Relaxed structures from a DFT study of interstitial Li at the coherent twin boundary on (111) in ZnSe (F-43m)

They can include metastable forms and reference structures, such as a clean host or a free molecule. Learned potentials proposed many of the starting structures, and made any amorphous part.

A guest at one site (LiSe120Zn120, charge +1), relaxed in r2SCAN:
241
Lattice="12.0207 -6.9402 0 0 13.8803 0 0 0 32.7394" pbc="T T T"
Se 6.015 -3.472 2.438
Se 10.026 -3.475 2.441
Se 0.004 0.003 2.441
Se 4.012 0.003 2.441
Se 8.009 0.003 2.428
Se 2.008 3.468 2.438
Se 6.01 3.465 2.441
Se 10.022 3.468 2.438
Se 0.009 6.936 2.441
Se 4.006 6.936 2.441
Se 8.027 6.943 2.428
Se 2.008 10.398 2.428
Zn 8.017 -4.627 3.243
Zn 6.014 -1.16 3.243
Zn 10.013 -1.154 3.21
Zn 0.011 2.315 3.246
Zn 4.005 2.315 3.246
Zn 8.019 2.313 3.243
Zn 2.008 5.774 3.246
Zn 6.023 5.786 3.21
Zn 10.022 5.78 3.243
Zn 0.002 9.252 3.243
Zn 4.013 9.252 3.243
Zn 2.008 12.712 3.21
Se 8.032 -4.621 5.707
Se 6.001 -1.151 5.707
Se 9.959 -1.123 5.679
Se 0.026 2.324 5.735
Se 3.989 2.324 5.735
Se 8.004 2.319 5.707
Se 2.008 5.756 5.735
Se 6.077 5.817 5.679
Se 10.035 5.789 5.707
Se 0.004 9.236 5.707
Se 4.011 9.236 5.707
Se 2.008 12.65 5.679
Zn 10.023 -5.784 6.543
Zn 7.989 -2.317 6.536
Zn 11.91 -2.249 6.475
Zn 2.008 1.022 6.475
Zn 6.013 1.156 6.543
Zn 10.009 1.181 6.536
Zn 8.047 4.623 6.536
Zn 12.009 4.601 6.536
Zn 4.126 4.691 6.475
Zn 2.008 8.093 6.543
Zn 6.027 8.121 6.536
Zn 4.028 11.541 6.536
Li 2.008 3.468 7.752
Se 4.017 -2.313 8.993
Se 8.017 -2.322 8.993
Se 6.028 1.147 8.999
Se 2.008 1.158 8.983
Se 10.027 1.159 8.993
Se 0.007 4.623 8.983
Se 4.009 4.623 8.983
Se 8.019 4.618 8.993
Se 12.018 4.627 8.993
Se 2.008 8.11 8.999
Se 6.009 8.099 8.993
Se 10.008 8.087 8.999
Zn 6.019 -1.164 9.835
Zn 9.979 -1.134 9.837
Zn 8.025 2.31 9.835
Zn 6.057 5.806 9.837
Zn 10.017 5.776 9.835
Zn 0.002 9.258 9.835
Zn 4.013 9.258 9.835
Zn 8.011 9.25 9.835
Zn 2.007 12.672 9.837
Zn 11.983 -4.653 9.858
Zn 4.053 2.287 9.858
Zn 2.007 5.83 9.858
Se 2.008 -1.152 12.271
Se 6.018 -1.161 12.275
Se 10.027 -1.162 12.271
Se 0.004 2.311 12.282
Se 4.011 2.311 12.282
Se 8.021 2.309 12.275
Se 2.008 5.782 12.282
Se 6.009 5.778 12.271
Se 10.018 5.779 12.275
Se 8.014 9.249 12.275
Se 0.004 9.256 12.275
Se 4.011 9.256 12.275
Zn 6.014 -3.472 13.107
Zn 10.013 -3.475 13.105
Zn 4.017 -0.008 13.105
Zn 8.02 -0.004 13.103
Zn 2.008 3.468 13.108
Zn 6.023 3.466 13.105
Zn 10.021 3.468 13.107
Zn 0.002 6.947 13.105
Zn 4.013 6.947 13.105
Zn 8.015 6.937 13.103
Zn 12.019 6.932 13.105
Zn 2.008 10.411 13.103
Se 6.015 -3.472 15.548
Se 10.021 -3.472 15.545
Se 0.004 -0.002 15.545
Se 4.011 -0.002 15.545
Se 8.02 -0.003 15.544
Se 2.008 3.468 15.547
Se 6.015 3.468 15.545
Se 10.021 3.468 15.548
Se 0.004 6.938 15.545
Se 4.011 6.938 15.545
Se 8.016 6.937 15.544
Se 2.008 10.411 15.544
Zn 4.011 -2.316 16.372
Zn 8.018 -2.316 16.372
Zn 2.008 1.153 16.371
Zn 6.016 1.154 16.369
Zn 10.021 1.155 16.372
Zn 0.003 4.625 16.371
Zn 4.012 4.625 16.371
Zn 8.018 4.625 16.372
Zn 2.008 8.097 16.369
Zn 6.015 8.095 16.372
Zn 10.02 8.094 16.369
Zn 0.004 11.565 16.372
Se 10.021 -5.786 18.814
Se 4.011 -2.315 18.817
Se 8.018 -2.316 18.817
Se 2.008 1.155 18.815
Se 6.015 1.154 18.814
Se 10.022 1.154 18.817
Se 0.004 4.625 18.815
Se 4.011 4.625 18.815
Se 8.018 4.625 18.817
Se 2.008 8.095 18.814
Se 6.014 8.095 18.817
Se 0.004 11.565 18.817
Zn 8.018 -4.629 19.637
Zn 2.008 -1.159 19.637
Zn 6.015 -1.159 19.637
Zn 10.022 -1.159 19.637
Zn 0.004 2.311 19.636
Zn 4.012 2.311 19.636
Zn 8.018 2.311 19.637
Zn 2.008 5.782 19.636
Zn 6.014 5.781 19.637
Zn 10.021 5.782 19.637
Zn 0.005 9.252 19.637
Zn 4.011 9.252 19.637
Se 8.018 -4.629 22.085
Se 2.008 -1.159 22.085
Se 6.015 -1.159 22.085
Se 10.022 -1.159 22.085
Se 0.004 2.311 22.084
Se 4.011 2.311 22.084
Se 8.018 2.311 22.085
Se 2.008 5.782 22.084
Se 6.014 5.781 22.086
Se 10.021 5.782 22.085
Se 0.004 9.252 22.085
Se 4.011 9.252 22.085
Zn 6.015 -3.472 22.907
Zn 10.021 -3.472 22.907
Zn 0.004 -0.002 22.907
Zn 4.011 -0.002 22.907
Zn 8.018 -0.002 22.907
Zn 2.008 3.468 22.905
Zn 6.015 3.468 22.907
Zn 10.021 3.468 22.907
Zn 0.004 6.938 22.907
Zn 4.011 6.938 22.907
Zn 8.018 6.938 22.907
Zn 2.008 10.408 22.907
Se 6.015 -3.472 25.365
Se 10.021 -3.472 25.366
Se 0.004 -0.002 25.366
Se 4.011 -0.002 25.366
Se 8.018 -0.002 25.366
Se 2.008 3.468 25.364
Se 6.015 3.468 25.366
Se 10.022 3.468 25.365
Se 0.004 6.938 25.366
Se 4.011 6.938 25.366
Se 8.018 6.938 25.366
Se 2.008 10.408 25.366
Zn 8.018 -4.629 26.18
Zn 2.008 -1.159 26.18
Zn 6.015 -1.159 26.18
Zn 10.022 -1.159 26.18
Zn 0.005 2.312 26.179
Zn 4.011 2.312 26.179
Zn 8.018 2.311 26.18
Zn 2.008 5.781 26.179
Zn 6.015 5.781 26.18
Zn 10.021 5.781 26.18
Zn 0.004 9.252 26.18
Zn 4.011 9.252 26.18
Se 8.017 -4.629 28.637
Se 2.008 -1.159 28.637
Se 6.016 -1.159 28.637
Se 10.022 -1.159 28.637
Se 0.005 2.312 28.635
Se 4.01 2.312 28.635
Se 8.019 2.311 28.637
Se 2.008 5.78 28.635
Se 6.015 5.781 28.637
Se 10.021 5.781 28.637
Se 0.004 9.253 28.637
Se 4.011 9.253 28.637
Zn 10.022 -5.785 29.441
Zn 4.012 -2.314 29.446
Zn 8.019 -2.316 29.446
Zn 2.008 1.155 29.444
Zn 6.014 1.155 29.441
Zn 10.023 1.155 29.446
Zn 0.004 4.625 29.444
Zn 4.011 4.625 29.444
Zn 8.017 4.624 29.446
Zn 2.008 8.094 29.441
Zn 6.013 8.095 29.446
Zn 0.004 11.566 29.446
Se 10.023 -5.785 31.902
Se 4.012 -2.313 31.908
Se 8.02 -2.317 31.908
Se 2.008 1.155 31.907
Se 6.013 1.156 31.902
Se 10.024 1.154 31.908
Se 0.004 4.625 31.907
Se 4.011 4.625 31.907
Se 8.017 4.623 31.908
Se 2.008 8.093 31.902
Se 6.012 8.094 31.908
Se 0.004 11.567 31.908
Zn 6.015 -3.472 32.712
Zn 10.023 -3.474 32.713
Zn 0.003 0.001 32.713
Zn 4.012 0.001 32.712
Zn 8.016 -0.001 32.704
Zn 2.008 3.468 32.707
Zn 6.013 3.466 32.712
Zn 10.022 3.468 32.712
Zn 0.007 6.938 32.713
Zn 4.008 6.938 32.713
Zn 8.02 6.939 32.704
Zn 2.008 10.406 32.704

A guest at one site (LiSe120Zn120, charge +1), relaxed in r2SCAN:
241
Lattice="12.0207 -6.9402 0 0 13.8803 0 0 0 32.7394" pbc="T T T"
Li 2.003 1.159 1.621
Se 9.998 -3.458 2.438
Se 4.021 -0.006 2.448
Se 8.016 0.009 2.437
Se 12.013 0.001 2.437
Se 2.003 3.489 2.448
Se 6.028 3.482 2.438
Se 10.022 3.466 2.437
Se 4.013 6.941 2.437
Se 8.011 6.949 2.437
Se 12.006 6.934 2.448
Se 2.003 10.391 2.438
Se 6.005 10.406 2.437
Zn 11.959 -4.589 3.318
Zn 6.075 -1.193 3.298
Zn 10.013 -1.148 3.279
Zn 8.021 2.315 3.279
Zn 12.016 2.309 3.279
Zn 4.067 2.351 3.318
Zn 9.951 5.748 3.298
Zn 6.013 5.792 3.279
Zn 2.003 5.861 3.298
Zn 4.01 9.249 3.279
Zn 8.005 9.255 3.279
Zn 2.003 12.655 3.318
Se 8.01 -4.622 5.721
Se 12.017 -4.622 5.738
Se 6.007 -1.153 5.727
Se 10.013 -1.152 5.72
Se 4.01 2.318 5.739
Se 8.017 2.318 5.72
Se 2.003 5.783 5.727
Se 6.013 5.788 5.721
Se 10.02 5.787 5.727
Se 0 9.252 5.721
Se 4.006 9.252 5.721
Se 2.003 12.722 5.739
Zn 8.015 -2.312 6.56
Zn 12.012 -2.302 6.562
Zn 2.003 1.159 6.562
Zn 6.022 1.161 6.562
Zn 10.017 1.159 6.558
Zn 4.015 4.639 6.562
Zn 8.012 4.628 6.56
Zn 12.016 4.617 6.562
Zn 2.003 8.101 6.56
Zn 6.01 8.099 6.558
Zn 10.005 8.101 6.562
Zn 4.011 11.557 6.562
Se 10.016 -5.782 9.006
Se 4.008 -2.312 9.007
Se 8.014 -2.312 9.005
Se 2.003 1.158 9.006
Se 6.012 1.158 9.007
Se 10.017 1.159 9.005
Se 0 4.63 9.007
Se 4.007 4.63 9.007
Se 8.014 4.628 9.005
Se 2.003 8.099 9.005
Se 6.01 8.099 9.005
Se -0.001 11.568 9.007
Zn 8.012 -4.625 9.833
Zn 12.019 -4.624 9.832
Zn 2.003 -1.156 9.832
Zn 6.012 -1.156 9.833
Zn 10.016 -1.154 9.833
Zn 4.008 2.316 9.832
Zn 8.015 2.315 9.833
Zn 2.003 5.787 9.833
Zn 6.011 5.786 9.833
Zn 10.016 5.785 9.833
Zn -0.001 9.254 9.833
Zn 4.007 9.254 9.833
Se 8.014 -4.626 12.275
Se 2.004 -1.156 12.274
Se 6.011 -1.156 12.276
Se 10.018 -1.155 12.275
Se 0 2.315 12.274
Se 4.007 2.315 12.274
Se 8.014 2.315 12.275
Se 2.004 5.785 12.276
Se 6.011 5.785 12.275
Se 10.018 5.785 12.275
Se 0 9.255 12.275
Se 4.007 9.255 12.275
Zn 6.011 -3.469 13.095
Zn 10.018 -3.469 13.095
Zn 0 0.001 13.095
Zn 4.007 0.001 13.095
Zn 8.014 0.001 13.095
Zn 2.004 3.471 13.095
Zn 6.011 3.471 13.095
Zn 10.018 3.471 13.095
Zn 0 6.941 13.095
Zn 4.008 6.941 13.095
Zn 8.014 6.941 13.095
Zn 2.004 10.411 13.095
Se 6.011 -3.47 15.543
Se 10.018 -3.47 15.542
Se 0.001 0.001 15.542
Se 4.008 0.001 15.542
Se 8.015 0.001 15.543
Se 2.004 3.47 15.542
Se 6.011 3.471 15.542
Se 10.018 3.471 15.543
Se 0.001 6.941 15.543
Se 4.008 6.941 15.543
Se 8.015 6.941 15.543
Se 2.004 10.411 15.542
Zn 10.018 -5.783 16.358
Zn 4.008 -2.313 16.358
Zn 8.015 -2.313 16.358
Zn 2.004 1.157 16.359
Zn 6.011 1.157 16.358
Zn 10.018 1.157 16.359
Zn 0.001 4.627 16.358
Zn 4.008 4.627 16.358
Zn 8.015 4.627 16.358
Zn 2.004 8.097 16.358
Zn 6.011 8.097 16.359
Zn 0.001 11.567 16.358
Se 10.018 -5.783 18.81
Se 4.008 -2.313 18.81
Se 8.015 -2.313 18.81
Se 2.004 1.157 18.81
Se 6.011 1.157 18.81
Se 10.018 1.157 18.81
Se 0.001 4.626 18.81
Se 4.008 4.627 18.81
Se 8.015 4.627 18.81
Se 2.004 8.097 18.81
Se 6.011 8.097 18.81
Se 0.001 11.567 18.81
Zn 8.015 -4.627 19.622
Zn 2.004 -1.157 19.622
Zn 6.011 -1.157 19.622
Zn 10.018 -1.157 19.622
Zn 0.001 2.313 19.622
Zn 4.008 2.313 19.622
Zn 8.015 2.313 19.622
Zn 2.004 5.783 19.622
Zn 6.011 5.783 19.622
Zn 10.018 5.783 19.622
Zn 0.001 9.253 19.622
Zn 4.008 9.253 19.622
Se 8.015 -4.627 22.077
Se 2.004 -1.157 22.078
Se 6.011 -1.157 22.078
Se 10.018 -1.157 22.077
Se 0.001 2.313 22.078
Se 4.008 2.313 22.078
Se 8.015 2.313 22.077
Se 2.004 5.783 22.078
Se 6.011 5.783 22.077
Se 10.019 5.783 22.078
Se 0.001 9.253 22.077
Se 4.008 9.253 22.077
Zn 6.011 -3.471 22.891
Zn 10.018 -3.471 22.891
Zn 0.001 -0.001 22.892
Zn 4.008 -0.001 22.892
Zn 8.015 0 22.891
Zn 2.004 3.469 22.892
Zn 6.012 3.47 22.891
Zn 10.018 3.469 22.891
Zn 0.001 6.939 22.891
Zn 4.008 6.939 22.891
Zn 8.015 6.94 22.891
Zn 2.004 10.409 22.891
Se 6.011 -3.471 25.357
Se 10.017 -3.47 25.358
Se 0.001 -0.001 25.359
Se 4.008 -0.001 25.359
Se 8.014 0 25.357
Se 2.004 3.47 25.359
Se 6.012 3.47 25.358
Se 10.018 3.469 25.357
Se 0 6.939 25.357
Se 4.008 6.939 25.357
Se 8.015 6.94 25.357
Se 2.004 10.408 25.358
Zn 8.013 -4.628 26.164
Zn 12.019 -4.626 26.16
Zn 6.013 -1.158 26.163
Zn 10.017 -1.156 26.164
Zn 4.01 2.314 26.16
Zn 8.016 2.313 26.164
Zn 2.004 5.784 26.163
Zn 6.012 5.784 26.164
Zn 10.017 5.782 26.163
Zn 0 9.252 26.164
Zn 4.008 9.252 26.164
Zn 2.004 12.721 26.16
Se 8.012 -4.626 28.627
Se 12.013 -4.623 28.63
Se 6.013 -1.159 28.627
Se 10.015 -1.155 28.627
Se 4.015 2.317 28.63
Se 8.017 2.314 28.627
Se 2.004 5.786 28.627
Se 6.013 5.785 28.627
Se 10.015 5.781 28.627
Se 0 9.25 28.627
Se 4.008 9.25 28.627
Se 2.004 12.714 28.63
Zn 4.015 -2.32 29.429
Zn 8.016 -2.315 29.437
Zn 2.004 1.156 29.357
Zn 6.02 1.152 29.429
Zn 10.018 1.156 29.438
Zn -0.001 4.636 29.428
Zn 4.008 4.636 29.429
Zn 8.012 4.625 29.437
Zn 12.013 4.621 29.429
Zn 2.004 8.099 29.437
Zn 6.011 8.096 29.438
Zn 10.008 8.092 29.428
Se 8.014 -2.313 31.901
Se 12.006 -2.301 31.895
Se 2.003 1.157 31.889
Se 6.028 1.164 31.896
Se 10.017 1.157 31.901
Se 4.021 4.639 31.895
Se 8.013 4.627 31.901
Se 12.018 4.609 31.896
Se 2.003 8.098 31.901
Se 6.01 8.097 31.901
Se 9.999 8.104 31.895
Se 4.01 11.549 31.896
Zn 6.021 -3.476 32.719
Zn 10.012 -3.467 32.721
Zn 4.068 -0.035 32.674
Zn 8.024 -0.006 32.719
Zn 2.003 3.542 32.673
Zn 6.016 3.474 32.721
Zn 10.006 3.465 32.719
Zn 8.003 6.934 32.719
Zn 11.959 6.905 32.674
Zn 0 6.953 32.719
Zn 4.006 6.953 32.719
Zn 2.003 10.405 32.721

A guest at one site (LiSe120Zn120, charge +1), relaxed in r2SCAN:
241
Lattice="12.0207 -6.9402 0 0 13.8803 0 0 0 32.7394" pbc="T T T"
Zn 9.98 -3.471 -0.001
Zn 0 0 0.001
Zn 8.015 0 0.001
Zn 12.005 0.034 -0.001
Zn 10.055 3.469 -0.001
Zn 4.008 6.941 0.001
Zn 8.031 6.974 -0.001
Zn 1.983 10.38 -0.001
Zn 6.031 10.38 -0.001
Li 4.007 2.314 0.81
Se 6.01 -3.465 2.445
Se 10.021 -3.47 2.445
Se 4.007 0.026 2.423
Se 8.02 -0.002 2.445
Se 2.026 3.458 2.423
Se 5.989 3.458 2.423
Se 10.014 3.47 2.445
Se 0.003 6.938 2.445
Se 4.007 6.947 2.445
Se 8.012 6.938 2.445
Se 12.016 6.938 2.445
Se 2.005 10.415 2.445
Zn 8.014 -4.626 3.276
Zn 12.015 -4.638 3.269
Zn 6.024 -1.155 3.269
Zn 10.025 -1.16 3.278
Zn 8.02 2.303 3.269
Zn 2.011 5.795 3.269
Zn 6.003 5.795 3.269
Zn 10.011 5.78 3.278
Zn 0 9.254 3.276
Zn 4.007 9.262 3.278
Zn 1.991 12.725 3.269
Zn 4.007 2.314 3.444
Se 8.014 -4.626 5.717
Se 2.009 -1.156 5.711
Se 6.007 -1.156 5.711
Se 10.017 -1.155 5.719
Se 0.003 2.318 5.711
Se 8.013 2.318 5.711
Se 2.002 5.781 5.711
Se 6.014 5.781 5.711
Se 10.019 5.785 5.719
Se 0.001 9.254 5.717
Se 4.008 9.253 5.719
Se 4.008 2.315 5.813
Zn 10.018 -5.781 6.548
Zn 8.014 -2.314 6.548
Zn 10.018 1.159 6.548
Zn 2.003 8.098 6.548
Zn 6.013 8.097 6.548
Zn 0.002 11.567 6.548
Zn 12.018 -2.31 6.554
Zn 1.973 1.14 6.574
Zn 6.043 1.14 6.574
Zn 8.018 4.63 6.554
Zn 4.008 4.664 6.574
Zn 4.008 11.564 6.554
Se 10.018 -5.782 8.997
Se 4.008 -2.313 9.001
Se 8.014 -2.313 8.997
Se 1.999 1.155 9.015
Se 6.016 1.155 9.015
Se 10.017 1.158 8.997
Se 0.001 4.628 9.001
Se 4.008 4.633 9.015
Se 8.015 4.628 9.001
Se 2.004 8.097 8.997
Se 6.012 8.097 8.997
Se 0.002 11.568 8.997
Zn 8.014 -4.626 9.824
Zn 12.016 -4.624 9.833
Zn 6.012 -1.162 9.833
Zn 10.016 -1.155 9.824
Zn 4.008 2.314 9.83
Zn 8.02 2.316 9.833
Zn 1.999 5.788 9.833
Zn 6.016 5.788 9.833
Zn 10.02 5.785 9.824
Zn 0.001 9.254 9.824
Zn 4.008 9.252 9.824
Zn 2.003 12.718 9.833
Se 8.015 -4.626 12.269
Se 2.004 -1.158 12.276
Se 6.011 -1.158 12.276
Se 10.017 -1.156 12.27
Se -0.001 2.315 12.276
Se 4.008 2.314 12.274
Se 8.016 2.315 12.276
Se 2.003 5.785 12.276
Se 6.013 5.785 12.276
Se 10.019 5.785 12.27
Se 0.001 9.254 12.269
Se 4.008 9.253 12.27
Zn 10.016 -3.468 13.092
Zn 0 0 13.093
Zn 4.008 0 13.093
Zn 8.015 0 13.093
Zn 12.019 0.002 13.092
Zn 2.004 3.471 13.093
Zn 6.012 3.471 13.093
Zn 10.02 3.472 13.092
Zn 4.008 6.941 13.093
Zn 8.017 6.942 13.092
Zn 2.004 10.408 13.092
Zn 6.011 10.408 13.092
Se 6.011 -3.47 15.541
Se 10.017 -3.469 15.541
Se 0 0 15.542
Se 4.008 0 15.542
Se 8.015 0 15.542
Se 2.004 3.471 15.542
Se 6.011 3.471 15.542
Se 10.019 3.471 15.541
Se 0 6.941 15.541
Se 4.008 6.941 15.542
Se 8.015 6.941 15.541
Se 2.004 10.41 15.541
Zn 10.018 -5.783 16.358
Zn 4.007 -2.314 16.356
Zn 8.014 -2.313 16.358
Zn 2.004 1.157 16.357
Zn 6.011 1.157 16.357
Zn 10.018 1.158 16.358
Zn 0 4.628 16.356
Zn 4.007 4.627 16.357
Zn 8.015 4.628 16.356
Zn 2.004 8.097 16.358
Zn 6.011 8.097 16.358
Zn 0.001 11.567 16.358
Se 10.018 -5.783 18.811
Se 4.007 -2.313 18.81
Se 8.014 -2.313 18.811
Se 2.004 1.157 18.81
Se 6.011 1.157 18.811
Se 10.018 1.157 18.811
Se 0 4.627 18.81
Se 4.007 4.627 18.811
Se 8.015 4.628 18.81
Se 2.004 8.098 18.811
Se 6.011 8.098 18.811
Se 0 11.567 18.811
Zn 8.014 -4.626 19.623
Zn 2.004 -1.157 19.621
Zn 6.01 -1.157 19.621
Zn 10.018 -1.156 19.623
Zn 0 2.314 19.621
Zn 4.007 2.314 19.622
Zn 8.014 2.314 19.621
Zn 2.003 5.784 19.621
Zn 6.011 5.784 19.621
Zn 10.018 5.784 19.623
Zn 0 9.254 19.623
Zn 4.007 9.254 19.623
Se 8.014 -4.626 22.08
Se 2.004 -1.157 22.078
Se 6.01 -1.157 22.078
Se 10.018 -1.157 22.081
Se 0 2.315 22.078
Se 4.007 2.314 22.079
Se 8.014 2.315 22.078
Se 2.003 5.784 22.078
Se 6.011 5.784 22.078
Se 10.017 5.784 22.081
Se 0 9.254 22.081
Se 4.007 9.254 22.081
Zn 6.011 -3.469 22.894
Zn 10.018 -3.47 22.894
Zn 0.001 0.001 22.889
Zn 4.007 0 22.891
Zn 8.013 0.001 22.889
Zn 2.003 3.471 22.891
Zn 6.011 3.471 22.891
Zn 10.017 3.47 22.894
Zn 0.001 6.941 22.894
Zn 4.007 6.939 22.889
Zn 8.013 6.941 22.894
Zn 2.003 10.411 22.894
Se 6.011 -3.468 25.362
Se 10.019 -3.471 25.362
Se 0.002 0.002 25.356
Se 4.007 0 25.36
Se 8.012 0.002 25.356
Se 2.003 3.471 25.36
Se 6.011 3.471 25.36
Se 10.016 3.469 25.362
Se 0.002 6.94 25.362
Se 4.007 6.938 25.356
Se 8.012 6.94 25.362
Se 2.003 10.412 25.362
Zn 8.014 -4.626 26.168
Zn 2.003 -1.154 26.167
Zn 6.012 -1.154 26.167
Zn 10.015 -1.155 26.159
Zn 0.002 2.312 26.167
Zn 4.007 2.314 26.156
Zn 8.013 2.312 26.167
Zn 2.006 5.784 26.167
Zn 6.008 5.784 26.167
Zn 10.02 5.785 26.159
Zn 0 9.254 26.168
Zn 4.007 9.251 26.159
Se 8.014 -4.626 28.633
Se 2.003 -1.151 28.635
Se 6.011 -1.151 28.635
Se 10.007 -1.15 28.622
Se 0.004 2.311 28.635
Se 4.007 2.314 28.626
Se 8.01 2.311 28.635
Se 2.008 5.782 28.635
Se 6.006 5.782 28.635
Se 10.029 5.79 28.622
Se 4.007 9.241 28.622
Se 0 9.254 28.633
Zn 10.016 -5.781 29.44
Zn 8.013 -2.315 29.44
Zn 12.011 -2.307 29.399
Zn 2.011 1.162 29.436
Zn 6.003 1.162 29.435
Zn 10.019 1.159 29.44
Zn 4.007 4.618 29.435
Zn 8.024 4.633 29.4
Zn 2.001 8.098 29.44
Zn 6.013 8.098 29.44
Zn 0.001 11.565 29.44
Zn 4.007 11.556 29.399
Se 10.034 -5.772 31.903
Se 7.996 -2.304 31.903
Se 11.941 -2.267 31.87
Se 2.029 1.172 31.926
Se 5.985 1.172 31.925
Se 10.001 1.169 31.903
Se 4.007 4.598 31.925
Se 8.094 4.673 31.87
Se 2.003 8.077 31.903
Se 6.012 8.078 31.903
Se 4.007 11.475 31.87
Se 0.018 11.576 31.903
Zn 4.007 -0.169 32.668
Zn 1.857 3.555 32.668
Zn 6.157 3.555 32.668
